Relaxed structures from a DFT study of the reaction SiH3CH3(g) → SiH2CH3* + H* (dissociative adsorption) at the two atoms of one dimer (bare Si and bare Si) on clean Si(001)-2×1, calculated in a cell of four dimers

They can include metastable forms and reference structures, such as a clean host or a free molecule. Learned potentials proposed many of the starting structures, and made any amorphous part.

A slab (CH22Si57), relaxed in r2SCAN+rVV10 with the first 32 atoms held:
80
Lattice="10.8716 0 0 0 10.8716 0 0 0 27.5" pbc="T T F"
H 1.917 0.801 6
H 7.353 0.801 6
H 0.801 1.917 6
H 6.237 1.917 6
H 4.635 3.519 6
H 10.07 3.519 6
H 3.519 4.635 6
H 8.955 4.635 6
H 1.917 6.237 6
H 7.353 6.237 6
H 0.801 7.353 6
H 6.237 7.353 6
H 4.635 8.955 6
H 10.07 8.955 6
H 3.519 10.07 6
H 8.955 10.07 6
Si 2.718 0 6.968
Si 8.154 0 6.968
Si 0 2.718 6.968
Si 5.436 2.718 6.968
Si 2.718 5.436 6.968
Si 8.154 5.436 6.968
Si 0 8.154 6.968
Si 5.436 8.154 6.968
Si 4.077 1.359 8.327
Si 9.513 1.359 8.327
Si 1.359 4.077 8.327
Si 6.795 4.077 8.327
Si 4.077 6.795 8.327
Si 9.513 6.795 8.327
Si 1.359 9.513 8.327
Si 6.795 9.513 8.327
Si 5.447 0.016 9.683
Si 8.11 2.676 9.684
Si 2.761 2.76 9.683
Si 0.012 5.446 9.685
Si 5.424 5.423 9.684
Si 2.676 8.11 9.683
Si 8.2 8.198 9.68
Si 10.859 10.859 9.683
Si 1.377 1.377 10.942
Si 9.489 4.061 10.947
Si 6.817 6.817 10.937
Si 4.059 9.496 10.94
Si 6.773 1.342 11.14
Si 4.096 4.094 11.139
Si 1.342 6.771 11.139
Si 9.533 9.532 11.138
Si 10.869 2.714 12.266
Si 8.148 5.436 12.27
Si 5.437 8.159 12.255
Si 2.71 10.865 12.268
Si 2.724 5.434 12.548
Si 10.867 8.143 12.54
Si 8.145 10.866 12.54
Si 5.434 2.72 12.553
Si 3.924 1.348 13.799
Si 9.5 1.503 13.791
Si 1.353 3.929 13.795
Si 6.941 4.098 13.793
Si 9.349 6.806 13.802
Si 4.108 6.948 13.768
Si 6.802 9.351 13.798
Si 1.51 9.487 13.798
Si 0.675 0.665 14.517
Si 10.166 4.75 14.515
Si 4.743 10.157 14.52
Si 6.093 6.098 14.701
Si 2.234 2.239 15.226
Si 8.603 3.173 15.234
Si 3.177 8.576 15.241
Si 7.738 7.742 15.305
H 3.381 4.977 16.22
H 5.444 2.688 16.38
H 5.678 5.717 16.375
Si 4.57 4.88 17.089
C 5.25 3.178 17.336
H 4.521 2.576 17.882
H 6.183 3.21 17.901
H 4.394 5.65 18.341

A slab (CH22Si57), relaxed in r2SCAN+rVV10 with the first 32 atoms held:
80
Lattice="10.8716 0 0 0 10.8716 0 0 0 27.5" pbc="T T F"
H 1.917 0.801 6
H 7.353 0.801 6
H 0.801 1.917 6
H 6.237 1.917 6
H 4.635 3.519 6
H 10.07 3.519 6
H 3.519 4.635 6
H 8.955 4.635 6
H 1.917 6.237 6
H 7.353 6.237 6
H 0.801 7.353 6
H 6.237 7.353 6
H 4.635 8.955 6
H 10.07 8.955 6
H 3.519 10.07 6
H 8.955 10.07 6
Si 2.718 0 6.968
Si 8.154 0 6.968
Si 0 2.718 6.968
Si 5.436 2.718 6.968
Si 2.718 5.436 6.968
Si 8.154 5.436 6.968
Si 0 8.154 6.968
Si 5.436 8.154 6.968
Si 4.077 1.359 8.327
Si 9.513 1.359 8.327
Si 1.359 4.077 8.327
Si 6.795 4.077 8.327
Si 4.077 6.795 8.327
Si 9.513 6.795 8.327
Si 1.359 9.513 8.327
Si 6.795 9.513 8.327
Si 5.448 0.014 9.684
Si 8.11 2.675 9.684
Si 2.761 2.761 9.682
Si 0.014 5.448 9.684
Si 5.424 5.424 9.684
Si 2.675 8.11 9.684
Si 8.199 8.199 9.679
Si 10.859 10.859 9.684
Si 1.379 1.378 10.942
Si 9.495 4.058 10.942
Si 6.818 6.818 10.936
Si 4.058 9.495 10.942
Si 6.776 1.338 11.141
Si 4.095 4.095 11.138
Si 1.338 6.776 11.141
Si 9.532 9.532 11.14
Si 10.87 2.714 12.269
Si 8.155 5.435 12.258
Si 5.435 8.156 12.258
Si 2.714 10.87 12.27
Si 5.434 2.717 12.546
Si 2.717 5.434 12.546
Si 10.863 8.147 12.549
Si 8.147 10.863 12.549
Si 3.928 1.355 13.8
Si 9.506 1.503 13.802
Si 1.355 3.928 13.8
Si 6.948 4.094 13.768
Si 9.344 6.799 13.805
Si 4.094 6.948 13.768
Si 6.798 9.344 13.805
Si 1.503 9.506 13.802
Si 0.693 0.693 14.54
Si 10.16 4.74 14.52
Si 4.74 10.161 14.521
Si 6.08 6.08 14.678
Si 8.585 3.171 15.236
Si 3.17 8.585 15.236
Si 2.27 2.27 15.252
Si 7.719 7.719 15.304
H 5.431 5.43 16.16
Si 5.69 5.704 17.674
H 7.115 5.389 17.891
H 5.387 7.134 17.874
H 4.719 3.507 18.236
H 3.477 4.765 18.223
C 4.506 4.542 18.505
H 4.596 4.642 19.589

A slab (CH22Si57), relaxed in r2SCAN+rVV10 with the first 32 atoms held:
80
Lattice="10.8716 0 0 0 10.8716 0 0 0 27.5" pbc="T T F"
H 1.917 0.801 6
H 7.353 0.801 6
H 0.801 1.917 6
H 6.237 1.917 6
H 4.635 3.519 6
H 10.07 3.519 6
H 3.519 4.635 6
H 8.955 4.635 6
H 1.917 6.237 6
H 7.353 6.237 6
H 0.801 7.353 6
H 6.237 7.353 6
H 4.635 8.955 6
H 10.07 8.955 6
H 3.519 10.07 6
H 8.955 10.07 6
Si 2.718 0 6.968
Si 8.154 0 6.968
Si 0 2.718 6.968
Si 5.436 2.718 6.968
Si 2.718 5.436 6.968
Si 8.154 5.436 6.968
Si 0 8.154 6.968
Si 5.436 8.154 6.968
Si 4.077 1.359 8.327
Si 9.513 1.359 8.327
Si 1.359 4.077 8.327
Si 6.795 4.077 8.327
Si 4.077 6.795 8.327
Si 9.513 6.795 8.327
Si 1.359 9.513 8.327
Si 6.795 9.513 8.327
Si 5.448 0.013 9.682
Si 8.107 2.673 9.679
Si 2.761 2.762 9.683
Si 0.011 5.448 9.684
Si 5.424 5.426 9.685
Si 2.674 8.111 9.682
Si 8.198 8.196 9.684
Si 10.861 10.856 9.683
Si 1.378 1.376 10.94
Si 9.489 4.054 10.936
Si 6.819 6.811 10.947
Si 4.058 9.494 10.94
Si 6.774 1.34 11.138
Si 4.094 4.101 11.139
Si 1.339 6.777 11.139
Si 9.535 9.53 11.14
Si 2.726 0.005 12.269
Si 10.87 2.713 12.254
Si 8.159 5.435 12.27
Si 5.438 8.157 12.265
Si 8.163 0.006 12.54
Si 5.442 2.729 12.542
Si 2.712 5.438 12.549
Si 0.003 8.151 12.554
Si 3.928 1.384 13.799
Si 9.505 1.522 13.799
Si 1.326 3.925 13.767
Si 6.962 4.064 13.805
Si 9.365 6.774 13.792
Si 4.082 6.945 13.796
Si 6.805 9.37 13.79
Si 1.515 9.519 13.8
Si 0.692 0.711 14.518
Si 6.142 6.122 14.515
Si 4.757 10.204 14.519
Si 10.213 4.775 14.703
Si 2.255 2.292 15.234
Si 7.704 7.699 15.232
Si 3.199 8.628 15.235
Si 8.571 3.129 15.31
H 2.055 5.88 16.223
H 10.618 5.162 16.373
H 0 8.176 16.449
Si 0.871 5.966 17.1
C 0.212 7.669 17.393
H 0.963 8.256 17.927
H 10.166 7.64 17.981
H 1.045 5.163 18.332
